Relaxed structures from a DFT study of an adlayer of EtCp on Co/Si-terminated CoSi(100)

They can include metastable forms and reference structures, such as a clean host or a free molecule. Learned potentials proposed many of the starting structures, and made any amorphous part.

A slab (C21Co48H27Si48), relaxed in rev-vdW-DF2 with the first 48 atoms held:
144
Lattice="12.4992 0 0 -3.1248 9.3744 0 0 0 27.5" pbc="T T F"
Co 0 2.219 6
Co 6.25 2.219 6
Co 3.125 5.344 6
Co 9.374 5.344 6
Co 0 8.469 6
Co 6.25 8.469 6
Si 0.983 0 6.055
Si 7.232 0 6.055
Si 4.107 3.125 6.055
Si 10.357 3.125 6.055
Si 0.983 6.25 6.055
Si 7.232 6.25 6.055
Si 4.687 0.58 6.874
Si 10.937 0.58 6.874
Co 2.468 1.562 6.929
Co 8.718 1.562 6.929
Si 1.562 3.704 6.874
Si 7.812 3.704 6.874
Co -0.657 4.687 6.929
Co 5.593 4.687 6.929
Si -1.562 6.829 6.874
Si 4.687 6.829 6.874
Co 2.468 7.812 6.929
Co 8.718 7.812 6.929
Co 4.687 2.468 8.21
Co 10.937 2.468 8.21
Co 1.562 5.593 8.21
Co 7.812 5.593 8.21
Co -1.562 8.718 8.21
Co 4.687 8.718 8.21
Si 0.58 1.562 8.264
Si 6.829 1.562 8.264
Si 3.704 4.687 8.264
Si 9.954 4.687 8.264
Si 0.58 7.812 8.264
Si 6.829 7.812 8.264
Co 5.344 0 9.138
Co 11.594 0 9.138
Si 3.125 0.983 9.084
Si 9.374 0.983 9.084
Co 2.219 3.125 9.138
Co 8.469 3.125 9.138
Si 0 4.107 9.084
Si 6.25 4.107 9.084
Co -0.906 6.25 9.138
Co 5.344 6.25 9.138
Si 3.125 7.232 9.084
Si 9.374 7.232 9.084
Co 0.019 2.228 10.424
Co 6.259 2.211 10.419
Co 9.396 5.348 10.42
Co 3.143 5.354 10.432
Co 0.018 8.475 10.419
Co 6.26 8.46 10.416
Si 4.111 3.121 10.484
Si 10.361 3.128 10.489
Si 7.236 6.248 10.486
Si 0.993 6.262 10.484
Si -2.138 9.37 10.492
Si 4.1 9.362 10.498
Si 4.702 0.567 11.318
Si 10.938 0.574 11.283
Co 8.734 1.528 11.299
Co 2.461 1.574 11.334
Si 1.596 3.694 11.324
Si 7.822 3.68 11.292
Co 5.61 4.646 11.309
Co -0.649 4.696 11.316
Si -1.549 6.814 11.332
Si 4.701 6.796 11.313
Co 8.732 7.778 11.321
Co 2.472 7.789 11.38
Co 4.705 2.488 12.596
Co 10.996 2.504 12.608
Co 1.612 5.591 12.592
Co 7.871 5.59 12.573
Co -1.534 8.704 12.597
Co 4.702 8.686 12.591
Si 0.622 1.523 12.836
Si 6.842 1.527 12.841
Si 9.974 4.695 12.833
Si 0.597 7.76 12.828
Si 6.846 7.79 12.829
Si 3.711 4.647 12.851
Si 3.195 0.9 13.447
Si 9.454 0.93 13.435
Co 8.464 3.057 13.391
Si 0.081 4.062 13.395
Co 5.4 6.14 13.399
Co 8.442 9.348 13.356
Si 6.365 4.031 13.457
Co 2.205 9.327 13.498
Co -0.867 6.134 13.57
Si 3.255 7.116 13.634
Si 9.423 7.197 13.583
Co 2.208 2.99 13.67
C -1.402 6.849 15.446
C 2.036 8.534 15.431
H 5.85 6.793 15.485
C 9.597 6.951 15.548
C 5.878 0.378 15.55
C 1.42 2.5 15.594
H 0.342 2.666 15.587
C 3.016 7.415 15.624
H -0.771 7.719 15.617
H 5.421 1.354 15.69
H 10.666 2.712 15.744
H 2.225 4.598 15.712
C -1.038 5.51 15.734
H 0.983 8.416 15.674
C 2.403 3.527 15.802
C 7.23 0.056 15.968
H 5.384 3.767 15.969
H -0.037 5.211 16.048
C 9.178 5.622 16.019
C 10.247 4.774 16.106
H 2.685 6.503 16.134
H 9.189 7.832 16.059
C 4.255 8.072 16.082
H 8.005 0.8 16.159
C 1.953 1.295 16.215
H 8.138 5.333 16.183
H 7.012 8.894 16.184
H 1.426 0.343 16.258
C 5.5 7.336 16.416
C 3.493 2.96 16.523
C 10.226 3.342 16.541
H 9.176 3.014 16.642
C 3.177 1.597 16.795
C 4.737 3.695 16.879
C 6.624 8.211 16.959
H 4.47 4.741 17.096
H 5.276 6.527 17.131
H 3.817 0.896 17.327
H 7.456 7.597 17.327
H 5.904 2.098 17.822
H -0.468 3.404 17.784
H 6.262 8.824 17.799
C 10.977 3.098 17.858
C 5.552 3.117 18.036
H 10.96 2.03 18.124
H 6.438 3.74 18.232
H 10.517 3.667 18.68
H 4.953 3.078 18.958

A slab (C21Co48H27Si48), relaxed in rev-vdW-DF2 with the first 48 atoms held:
144
Lattice="12.4992 0 0 -3.1248 9.3744 0 0 0 27.5" pbc="T T F"
Co 0 2.219 6
Co 6.25 2.219 6
Co 3.125 5.344 6
Co 9.374 5.344 6
Co 0 8.469 6
Co 6.25 8.469 6
Si 0.983 0 6.055
Si 7.232 0 6.055
Si 4.107 3.125 6.055
Si 10.357 3.125 6.055
Si 0.983 6.25 6.055
Si 7.232 6.25 6.055
Si 4.687 0.58 6.874
Si 10.937 0.58 6.874
Co 2.468 1.562 6.929
Co 8.718 1.562 6.929
Si 1.562 3.704 6.874
Si 7.812 3.704 6.874
Co -0.657 4.687 6.929
Co 5.593 4.687 6.929
Si -1.562 6.829 6.874
Si 4.687 6.829 6.874
Co 2.468 7.812 6.929
Co 8.718 7.812 6.929
Co 4.687 2.468 8.21
Co 10.937 2.468 8.21
Co 1.562 5.593 8.21
Co 7.812 5.593 8.21
Co -1.562 8.718 8.21
Co 4.687 8.718 8.21
Si 0.58 1.562 8.264
Si 6.829 1.562 8.264
Si 3.704 4.687 8.264
Si 9.954 4.687 8.264
Si 0.58 7.812 8.264
Si 6.829 7.812 8.264
Co 5.344 0 9.138
Co 11.594 0 9.138
Si 3.125 0.983 9.084
Si 9.374 0.983 9.084
Co 2.219 3.125 9.138
Co 8.469 3.125 9.138
Si 0 4.107 9.084
Si 6.25 4.107 9.084
Co -0.906 6.25 9.138
Co 5.344 6.25 9.138
Si 3.125 7.232 9.084
Si 9.374 7.232 9.084
Co 0.023 2.228 10.42
Co 6.247 2.212 10.424
Co 9.395 5.348 10.416
Co 3.143 5.352 10.425
Co 0.015 8.487 10.424
Co 6.267 8.463 10.411
Si 4.098 3.104 10.511
Si 10.363 3.13 10.484
Si 7.236 6.246 10.484
Si 0.991 6.263 10.482
Si -2.135 9.371 10.501
Si 4.099 9.364 10.486
Si 10.945 0.574 11.281
Co 8.73 1.528 11.291
Si 1.601 3.702 11.318
Si 7.818 3.679 11.287
Co 5.605 4.635 11.317
Co -0.65 4.701 11.308
Si -1.553 6.814 11.336
Si 4.701 6.788 11.305
Co 8.733 7.776 11.316
Si 4.696 0.548 11.351
Co 2.473 1.544 11.387
Co 2.477 7.783 11.36
Co 4.677 2.443 12.635
Co 10.989 2.505 12.594
Co 1.621 5.632 12.586
Co 7.871 5.584 12.569
Co -1.531 8.691 12.598
Co 4.728 8.687 12.559
Si 0.62 1.528 12.816
Si 6.835 1.521 12.826
Si 9.974 4.692 12.826
Si 0.591 7.787 12.842
Si 6.863 7.791 12.814
Si 3.721 4.657 12.878
Si 9.466 0.93 13.419
Co 8.462 3.053 13.379
Si 0.083 4.074 13.383
Co 5.417 6.137 13.383
Co 8.452 9.348 13.357
Co 2.174 3.087 13.539
Si 6.356 4.013 13.454
Co 2.288 9.264 13.493
Co -0.875 6.133 13.574
Si 3.291 7.12 13.606
Si 9.422 7.196 13.603
Si 3.203 0.871 13.705
C 1.603 2.207 15.321
H 0.52 2.075 15.39
C 6.134 0.338 15.515
C -1.417 6.811 15.454
C 2.272 8.498 15.479
C 2.514 1.053 15.645
H 5.71 1.33 15.627
C 9.576 6.887 15.568
C 3.252 7.383 15.649
H -0.782 7.672 15.643
H 10.712 2.665 15.653
C 2.292 3.395 15.696
C -1.027 5.472 15.707
H 5.867 6.374 15.714
H 1.224 8.382 15.749
H 1.83 4.375 15.824
C 7.501 0.011 15.86
H 6.651 7.952 15.857
H 2.035 0.125 15.976
H 8.298 0.745 15.99
H -0.024 5.194 16.03
C 9.189 5.535 16.009
C 4.527 8.028 15.987
C 10.276 4.707 16.077
H 2.948 6.446 16.129
H 9.151 7.741 16.115
H 4.861 4.602 16.178
H 8.158 5.221 16.177
C 5.825 7.343 16.265
C 3.493 3.016 16.434
C 3.552 1.651 16.494
C 10.302 3.269 16.486
H 9.266 2.919 16.642
H 4.303 1.077 17.029
C 4.449 4.004 17.015
H 6.247 2.777 17.196
H -0.314 3.313 17.607
H 3.887 4.727 17.637
C 11.136 3.012 17.749
C 5.594 3.401 17.826
C 6.072 7.105 17.763
H 7.023 6.579 17.931
H 11.133 1.941 18.005
H 5.262 6.518 18.216
H 6.219 4.188 18.27
H 6.117 8.07 18.289
H 5.216 2.769 18.644
H 10.737 3.572 18.607

A slab (C21Co48H27Si48), relaxed in rev-vdW-DF2 with the first 48 atoms held:
144
Lattice="12.4992 0 0 -3.1248 9.3744 0 0 0 27.5" pbc="T T F"
Co 0 2.219 6
Co 6.25 2.219 6
Co 3.125 5.344 6
Co 9.374 5.344 6
Co 0 8.469 6
Co 6.25 8.469 6
Si 0.983 0 6.055
Si 7.232 0 6.055
Si 4.107 3.125 6.055
Si 10.357 3.125 6.055
Si 0.983 6.25 6.055
Si 7.232 6.25 6.055
Si 4.687 0.58 6.874
Si 10.937 0.58 6.874
Co 2.468 1.562 6.929
Co 8.718 1.562 6.929
Si 1.562 3.704 6.874
Si 7.812 3.704 6.874
Co -0.657 4.687 6.929
Co 5.593 4.687 6.929
Si -1.562 6.829 6.874
Si 4.687 6.829 6.874
Co 2.468 7.812 6.929
Co 8.718 7.812 6.929
Co 4.687 2.468 8.21
Co 10.937 2.468 8.21
Co 1.562 5.593 8.21
Co 7.812 5.593 8.21
Co -1.562 8.718 8.21
Co 4.687 8.718 8.21
Si 0.58 1.562 8.264
Si 6.829 1.562 8.264
Si 3.704 4.687 8.264
Si 9.954 4.687 8.264
Si 0.58 7.812 8.264
Si 6.829 7.812 8.264
Co 5.344 0 9.138
Co 11.594 0 9.138
Si 3.125 0.983 9.084
Si 9.374 0.983 9.084
Co 2.219 3.125 9.138
Co 8.469 3.125 9.138
Si 0 4.107 9.084
Si 6.25 4.107 9.084
Co -0.906 6.25 9.138
Co 5.344 6.25 9.138
Si 3.125 7.232 9.084
Si 9.374 7.232 9.084
Co 0.019 2.228 10.424
Co 6.259 2.211 10.419
Co 9.396 5.348 10.42
Co 3.143 5.354 10.432
Co 0.018 8.475 10.419
Co 6.26 8.46 10.416
Si 4.11 3.121 10.484
Si 10.361 3.128 10.489
Si 7.235 6.248 10.486
Si 0.993 6.262 10.484
Si -2.138 9.37 10.492
Si 4.1 9.362 10.498
Si 4.702 0.567 11.318
Si 10.938 0.574 11.283
Co 8.734 1.528 11.299
Co 2.461 1.575 11.334
Si 1.596 3.694 11.324
Si 7.822 3.68 11.292
Co 5.61 4.646 11.309
Co -0.649 4.697 11.316
Si -1.549 6.814 11.332
Si 4.7 6.796 11.313
Co 8.732 7.778 11.321
Co 2.472 7.789 11.38
Co 4.705 2.489 12.596
Co 10.995 2.504 12.607
Co 1.612 5.592 12.593
Co 7.871 5.59 12.573
Co -1.534 8.704 12.596
Co 4.702 8.686 12.591
Si 0.622 1.523 12.836
Si 6.842 1.527 12.841
Si 9.974 4.695 12.833
Si 0.597 7.76 12.828
Si 6.846 7.79 12.829
Si 3.711 4.647 12.851
Si 3.195 0.9 13.447
Si 9.453 0.93 13.435
Co 8.464 3.057 13.391
Si 0.081 4.062 13.396
Co 5.4 6.14 13.399
Co 8.442 9.349 13.356
Si 6.365 4.032 13.457
Co 2.204 9.327 13.499
Co -0.867 6.134 13.57
Si 3.256 7.117 13.635
Si 9.423 7.197 13.582
Co 2.208 2.99 13.671
C -1.402 6.848 15.446
C 2.037 8.536 15.432
C 5.877 0.382 15.55
H 5.854 6.801 15.489
C 9.597 6.953 15.548
C 1.42 2.493 15.594
H 0.341 2.651 15.584
C 3.019 7.419 15.626
H -0.769 7.717 15.618
H 5.419 1.357 15.689
H 10.659 2.712 15.738
H 2.21 4.596 15.713
C -1.041 5.508 15.734
H 0.984 8.417 15.675
C 2.396 3.526 15.804
C 7.23 0.062 15.968
H 5.371 3.793 15.977
H -0.04 5.207 16.048
C 9.175 5.625 16.018
C 10.243 4.774 16.105
H 2.69 6.506 16.137
H 9.191 7.834 16.058
C 4.256 8.079 16.083
H 8.002 0.807 16.159
C 1.961 1.292 16.217
H 8.134 5.337 16.181
H 7.013 8.905 16.184
H 1.44 0.336 16.261
C 5.503 7.345 16.419
C 3.488 2.967 16.527
C 10.219 3.341 16.536
H 9.168 3.014 16.635
C 3.181 1.603 16.8
C 4.727 3.709 16.888
C 6.626 8.223 16.96
H 4.451 4.752 17.115
H 5.281 6.537 17.135
H 3.825 0.906 17.334
H 7.459 7.611 17.33
H 5.909 2.113 17.814
H -0.476 3.395 17.781
H 6.263 8.838 17.798
C 10.967 3.092 17.854
C 5.547 3.127 18.038
H 10.947 2.024 18.117
H 6.427 3.756 18.241
H 10.509 3.66 18.677
H 4.949 3.071 18.96

A slab (C21Co48H27Si48), relaxed in rev-vdW-DF2 with the first 48 atoms held:
144
Lattice="12.4992 0 0 -3.1248 9.3744 0 0 0 27.5" pbc="T T F"
Co 0 2.219 6
Co 6.25 2.219 6
Co 3.125 5.344 6
Co 9.374 5.344 6
Co 0 8.469 6
Co 6.25 8.469 6
Si 0.983 0 6.055
Si 7.232 0 6.055
Si 4.107 3.125 6.055
Si 10.357 3.125 6.055
Si 0.983 6.25 6.055
Si 7.232 6.25 6.055
Si 4.687 0.58 6.874
Si 10.937 0.58 6.874
Co 2.468 1.562 6.929
Co 8.718 1.562 6.929
Si 1.562 3.704 6.874
Si 7.812 3.704 6.874
Co -0.657 4.687 6.929
Co 5.593 4.687 6.929
Si -1.562 6.829 6.874
Si 4.687 6.829 6.874
Co 2.468 7.812 6.929
Co 8.718 7.812 6.929
Co 4.687 2.468 8.21
Co 10.937 2.468 8.21
Co 1.562 5.593 8.21
Co 7.812 5.593 8.21
Co -1.562 8.718 8.21
Co 4.687 8.718 8.21
Si 0.58 1.562 8.264
Si 6.829 1.562 8.264
Si 3.704 4.687 8.264
Si 9.954 4.687 8.264
Si 0.58 7.812 8.264
Si 6.829 7.812 8.264
Co 5.344 0 9.138
Co 11.594 0 9.138
Si 3.125 0.983 9.084
Si 9.374 0.983 9.084
Co 2.219 3.125 9.138
Co 8.469 3.125 9.138
Si 0 4.107 9.084
Si 6.25 4.107 9.084
Co -0.906 6.25 9.138
Co 5.344 6.25 9.138
Si 3.125 7.232 9.084
Si 9.374 7.232 9.084
Co 0.023 2.228 10.421
Co 6.247 2.212 10.424
Co 9.395 5.348 10.416
Co 3.143 5.353 10.425
Co 0.015 8.487 10.424
Co 6.267 8.463 10.411
Si 4.098 3.104 10.511
Si 10.363 3.13 10.484
Si 7.236 6.246 10.485
Si 0.991 6.263 10.482
Si -2.135 9.371 10.501
Si 4.099 9.364 10.486
Si 10.945 0.574 11.28
Co 8.73 1.528 11.291
Si 1.601 3.702 11.318
Si 7.818 3.68 11.287
Co 5.605 4.635 11.317
Co -0.651 4.702 11.308
Si -1.553 6.815 11.335
Si 4.701 6.788 11.305
Co 8.733 7.776 11.317
Si 4.696 0.548 11.351
Co 2.473 1.544 11.387
Co 2.478 7.783 11.36
Co 4.677 2.444 12.635
Co 10.989 2.506 12.594
Co 1.621 5.632 12.587
Co 7.872 5.585 12.569
Co -1.531 8.692 12.598
Co 4.728 8.688 12.559
Si 0.62 1.528 12.816
Si 6.836 1.522 12.825
Si 9.974 4.693 12.827
Si 0.591 7.788 12.842
Si 6.863 7.791 12.814
Si 3.721 4.657 12.878
Si 9.467 0.93 13.419
Co 8.462 3.053 13.379
Si 0.082 4.075 13.383
Co 5.417 6.138 13.382
Co 8.452 9.349 13.357
Co 2.173 3.088 13.539
Si 6.356 4.014 13.454
Co 2.289 9.264 13.493
Co -0.876 6.134 13.574
Si 3.292 7.121 13.607
Si 9.422 7.197 13.603
Si 3.204 0.872 13.706
C 1.603 2.205 15.322
H 0.52 2.067 15.388
C 6.133 0.34 15.513
C -1.417 6.816 15.453
C 2.273 8.499 15.479
C 2.52 1.056 15.646
H 5.707 1.332 15.625
C 9.577 6.892 15.568
H -0.781 7.677 15.64
H 10.706 2.669 15.659
C 2.286 3.397 15.696
C -1.027 5.477 15.707
H 5.876 6.383 15.721
C 3.255 7.385 15.65
H 1.225 8.381 15.749
H 1.818 4.374 15.823
C 7.5 0.016 15.859
H 6.653 7.964 15.862
H 2.046 0.127 15.982
H 8.296 0.752 15.988
H -0.023 5.201 16.03
C 9.19 5.541 16.013
C 4.529 8.033 15.988
C 10.277 4.713 16.08
H 2.952 6.45 16.132
H 9.153 7.747 16.114
H 4.821 4.642 16.181
H 8.159 5.229 16.183
C 5.829 7.352 16.27
C 3.488 3.026 16.433
C 3.556 1.661 16.494
C 10.304 3.276 16.493
H 9.269 2.929 16.658
H 4.31 1.092 17.028
C 4.438 4.02 17.014
H 6.265 2.831 17.13
H -0.302 3.318 17.598
H 3.876 4.721 17.661
C 11.148 3.021 17.75
C 5.612 3.424 17.788
C 6.073 7.12 17.768
H 7.028 6.601 17.941
H 11.143 1.952 18.011
H 6.227 4.215 18.24
H 5.266 6.529 18.221
H 6.111 8.087 18.292
H 5.265 2.764 18.598
H 10.758 3.587 18.61

A slab (C28Co48H36Si48), relaxed in rev-vdW-DF2 with the first 48 atoms held:
160
Lattice="12.4992 0 0 -3.1248 9.3744 0 0 0 27.5" pbc="T T F"
Co 0 2.219 6
Co 6.25 2.219 6
Co 3.125 5.344 6
Co 9.374 5.344 6
Co 0 8.469 6
Co 6.25 8.469 6
Si 0.983 0 6.055
Si 7.232 0 6.055
Si 4.107 3.125 6.055
Si 10.357 3.125 6.055
Si 0.983 6.25 6.055
Si 7.232 6.25 6.055
Si 4.687 0.58 6.874
Si 10.937 0.58 6.874
Co 2.468 1.562 6.929
Co 8.718 1.562 6.929
Si 1.562 3.704 6.874
Si 7.812 3.704 6.874
Co -0.657 4.687 6.929
Co 5.593 4.687 6.929
Si -1.562 6.829 6.874
Si 4.687 6.829 6.874
Co 2.468 7.812 6.929
Co 8.718 7.812 6.929
Co 4.687 2.468 8.21
Co 10.937 2.468 8.21
Co 1.562 5.593 8.21
Co 7.812 5.593 8.21
Co -1.562 8.718 8.21
Co 4.687 8.718 8.21
Si 0.58 1.562 8.264
Si 6.829 1.562 8.264
Si 3.704 4.687 8.264
Si 9.954 4.687 8.264
Si 0.58 7.812 8.264
Si 6.829 7.812 8.264
Co 5.344 0 9.138
Co 11.594 0 9.138
Si 3.125 0.983 9.084
Si 9.374 0.983 9.084
Co 2.219 3.125 9.138
Co 8.469 3.125 9.138
Si 0 4.107 9.084
Si 6.25 4.107 9.084
Co -0.906 6.25 9.138
Co 5.344 6.25 9.138
Si 3.125 7.232 9.084
Si 9.374 7.232 9.084
Co 0.021 2.221 10.419
Co 6.27 2.221 10.419
Co 3.138 5.347 10.427
Co 9.387 5.347 10.427
Co 0.02 8.472 10.414
Co 6.27 8.472 10.414
Si 0.988 0.002 10.477
Si 7.237 0.002 10.477
Si 4.111 3.133 10.483
Si 10.36 3.133 10.483
Si 0.985 6.234 10.498
Si 7.234 6.234 10.498
Si 4.72 0.559 11.314
Si 10.97 0.559 11.315
Co 2.476 1.56 11.315
Co 8.726 1.56 11.315
Co -0.653 4.652 11.329
Co 5.597 4.652 11.329
Si -1.555 6.815 11.287
Si 4.694 6.815 11.287
Co 2.481 7.797 11.341
Co 8.731 7.796 11.341
Si 1.573 3.68 11.351
Si 7.822 3.68 11.351
Co 4.739 2.472 12.577
Co 10.988 2.473 12.577
Co 1.573 5.57 12.604
Co 7.823 5.57 12.604
Co -1.518 8.746 12.579
Co 4.731 8.746 12.579
Si 0.58 1.536 12.82
Si 6.83 1.536 12.819
Si 0.594 7.774 12.775
Si 6.843 7.774 12.774
Si 3.708 4.663 12.893
Si 9.957 4.663 12.894
Si 3.223 0.902 13.398
Si 9.473 0.902 13.398
Co -0.931 6.227 13.377
Co 5.318 6.227 13.377
Co 2.28 2.965 13.536
Co 8.529 2.965 13.536
Si 3.232 7.182 13.494
Si 9.483 7.182 13.495
Si 0.028 4.08 13.611
Si 6.278 4.081 13.611
Co 2.183 9.271 13.563
Co 8.432 9.271 13.562
C 1.342 2.624 15.353
C 7.59 2.624 15.353
C 2.612 7.97 15.369
C 8.864 7.962 15.368
H 1.214 1.552 15.505
H 7.461 1.552 15.503
H 2.294 6.909 15.461
H 8.548 6.902 15.46
C 0.19 3.565 15.559
C 6.438 3.566 15.559
H 0.44 8.595 15.564
H 6.69 8.583 15.557
C 2.525 3.355 15.656
C 8.773 3.354 15.658
C 1.481 8.871 15.73
C 7.73 8.862 15.725
H 3.502 2.906 15.814
H 9.75 2.904 15.816
H -0.76 3.148 15.912
H 5.487 3.15 15.91
H -0.757 6.154 15.91
H 5.493 6.156 15.911
C 2.132 4.626 16.231
C 8.381 4.625 16.234
C 0.765 4.732 16.245
C 7.014 4.732 16.247
H -1.528 8.002 16.203
H 4.72 8.002 16.2
C -2.544 8.383 16.258
C 3.706 8.386 16.257
H 2.831 5.368 16.617
H 9.08 5.366 16.622
C -0.078 5.852 16.744
C 6.172 5.852 16.745
C 5.006 0.288 16.82
C 11.25 0.281 16.815
H 0.543 6.729 16.983
H 6.794 6.728 16.986
C 0.129 0.013 17.085
C 6.383 0.016 17.086
H 3.15 1.283 17.197
H 9.389 1.268 17.186
C 4.094 1.062 17.719
C 10.333 1.054 17.71
H 0.726 0.53 17.839
H 6.983 0.531 17.84
H 4.713 4.581 17.777
H 10.965 4.58 17.777
H 4.546 2.035 17.987
H 10.78 2.029 17.977
C -0.918 5.471 17.971
C 5.33 5.471 17.971
H -1.59 6.293 18.258
H 4.657 6.294 18.258
H -0.262 5.245 18.825
H 5.984 5.245 18.826
H 0.158 8.709 18.783
H 6.403 8.7 18.778
C 3.781 0.29 19.013
C 10.02 0.284 19.005
H 4.701 0.062 19.57
H 10.939 0.062 19.567
H 3.118 0.874 19.669
H 9.352 0.867 19.657

A slab (C28Co48H36Si48), relaxed in rev-vdW-DF2 with the first 48 atoms held:
160
Lattice="12.4992 0 0 -3.1248 9.3744 0 0 0 27.5" pbc="T T F"
Co 0 2.219 6
Co 6.25 2.219 6
Co 3.125 5.344 6
Co 9.374 5.344 6
Co 0 8.469 6
Co 6.25 8.469 6
Si 0.983 0 6.055
Si 7.232 0 6.055
Si 4.107 3.125 6.055
Si 10.357 3.125 6.055
Si 0.983 6.25 6.055
Si 7.232 6.25 6.055
Si 4.687 0.58 6.874
Si 10.937 0.58 6.874
Co 2.468 1.562 6.929
Co 8.718 1.562 6.929
Si 1.562 3.704 6.874
Si 7.812 3.704 6.874
Co -0.657 4.687 6.929
Co 5.593 4.687 6.929
Si -1.562 6.829 6.874
Si 4.687 6.829 6.874
Co 2.468 7.812 6.929
Co 8.718 7.812 6.929
Co 4.687 2.468 8.21
Co 10.937 2.468 8.21
Co 1.562 5.593 8.21
Co 7.812 5.593 8.21
Co -1.562 8.718 8.21
Co 4.687 8.718 8.21
Si 0.58 1.562 8.264
Si 6.829 1.562 8.264
Si 3.704 4.687 8.264
Si 9.954 4.687 8.264
Si 0.58 7.812 8.264
Si 6.829 7.812 8.264
Co 5.344 0 9.138
Co 11.594 0 9.138
Si 3.125 0.983 9.084
Si 9.374 0.983 9.084
Co 2.219 3.125 9.138
Co 8.469 3.125 9.138
Si 0 4.107 9.084
Si 6.25 4.107 9.084
Co -0.906 6.25 9.138
Co 5.344 6.25 9.138
Si 3.125 7.232 9.084
Si 9.374 7.232 9.084
Co 0.021 2.229 10.422
Co 6.263 2.233 10.418
Co 3.15 5.347 10.417
Co 9.39 5.344 10.419
Co 0.011 8.472 10.42
Co 6.265 8.465 10.417
Si 4.117 3.138 10.495
Si 10.361 3.131 10.488
Si 7.23 6.234 10.5
Si 0.986 6.253 10.479
Si -2.142 9.362 10.493
Si 4.108 9.359 10.48
Si 4.689 0.582 11.283
Si 10.953 0.569 11.281
Co 8.735 1.542 11.302
Co 2.479 1.56 11.316
Si 1.599 3.685 11.319
Si 7.825 3.675 11.345
Co -0.648 4.679 11.331
Si -1.554 6.797 11.343
Si 4.7 6.797 11.34
Co 2.466 7.779 11.315
Co 8.722 7.763 11.325
Co 5.606 4.671 11.363
Co 4.748 2.509 12.609
Co 11.012 2.498 12.6
Co 1.622 5.591 12.569
Co 7.857 5.569 12.607
Co -1.556 8.689 12.591
Co 4.694 8.703 12.573
Si 0.628 1.522 12.823
Si 6.85 1.549 12.768
Si 9.961 4.651 12.841
Si 6.84 7.768 12.845
Si 3.718 4.639 12.853
Si 0.588 7.776 12.858
Si 3.217 0.897 13.426
Si 9.487 0.872 13.405
Si 0.132 4.041 13.429
Co 8.455 9.337 13.356
Co 2.196 9.356 13.351
Co 8.52 2.954 13.519
Co -0.843 6.109 13.534
Co 5.383 6.147 13.515
Co 2.221 2.981 13.606
Si 3.149 7.199 13.557
Si 9.403 7.181 13.591
Si 6.396 4.06 13.664
H 7.739 1.438 15.395
C -1.731 5.936 15.408
C 4.49 5.986 15.382
H 1.241 1.802 15.528
C 7.799 2.526 15.476
C 3.264 6.832 15.532
H 5.563 2.789 15.644
H 4.433 4.926 15.629
H 10.693 4.871 15.617
C -0.586 6.741 15.649
C 9.574 6.827 15.566
C 5.596 6.851 15.619
H 5.692 0.464 15.699
C 1.872 2.688 15.679
C 6.534 3.298 15.671
H 11.648 0.09 15.806
H 10.841 2.845 15.778
H 0.414 6.348 15.822
H 6.622 6.526 15.772
H 2.346 6.351 15.88
H 8.646 6.388 15.94
C -1.037 8.039 16.116
C 3.713 8.087 16.132
C 5.089 8.121 16.095
H 3.834 1.662 16.155
H 0.246 4.182 16.211
C -2.409 8.065 16.157
C 8.778 3.108 16.337
C 3.139 2.469 16.381
C 1.249 3.802 16.403
H -0.39 8.866 16.409
H 5.719 8.956 16.401
H 10.092 1.461 16.505
C 10.148 2.56 16.594
C 2.748 9.144 16.558
C 9.19 9.145 16.646
C 6.819 4.236 16.715
H 1.773 8.665 16.749
H 0.4 0.655 16.939
C 8.165 4.163 17.057
H 6.096 4.908 17.168
C 3.273 3.409 17.374
C 2.086 4.245 17.4
H 7.256 1.079 17.647
H 7.708 7.808 17.565
C 6.299 0.56 17.797
H 8.659 4.789 17.8
C 8.332 8.674 17.832
C 10.738 2.955 17.947
H 10.875 4.045 18.024
H 5.544 1.316 18.057
H -0.772 2.498 18.088
H 4.121 3.511 18.054
H 0.924 5.893 18.113
H 10.791 0.096 18.191
C 1.833 5.336 18.397
H 2.666 6.065 18.374
H 8.982 8.375 18.669
H 3.288 9.254 18.654
H 10.083 2.64 18.774
C 1.677 4.805 19.829
H 0.826 4.111 19.895
H 2.577 4.258 20.148
H 1.509 5.626 20.542
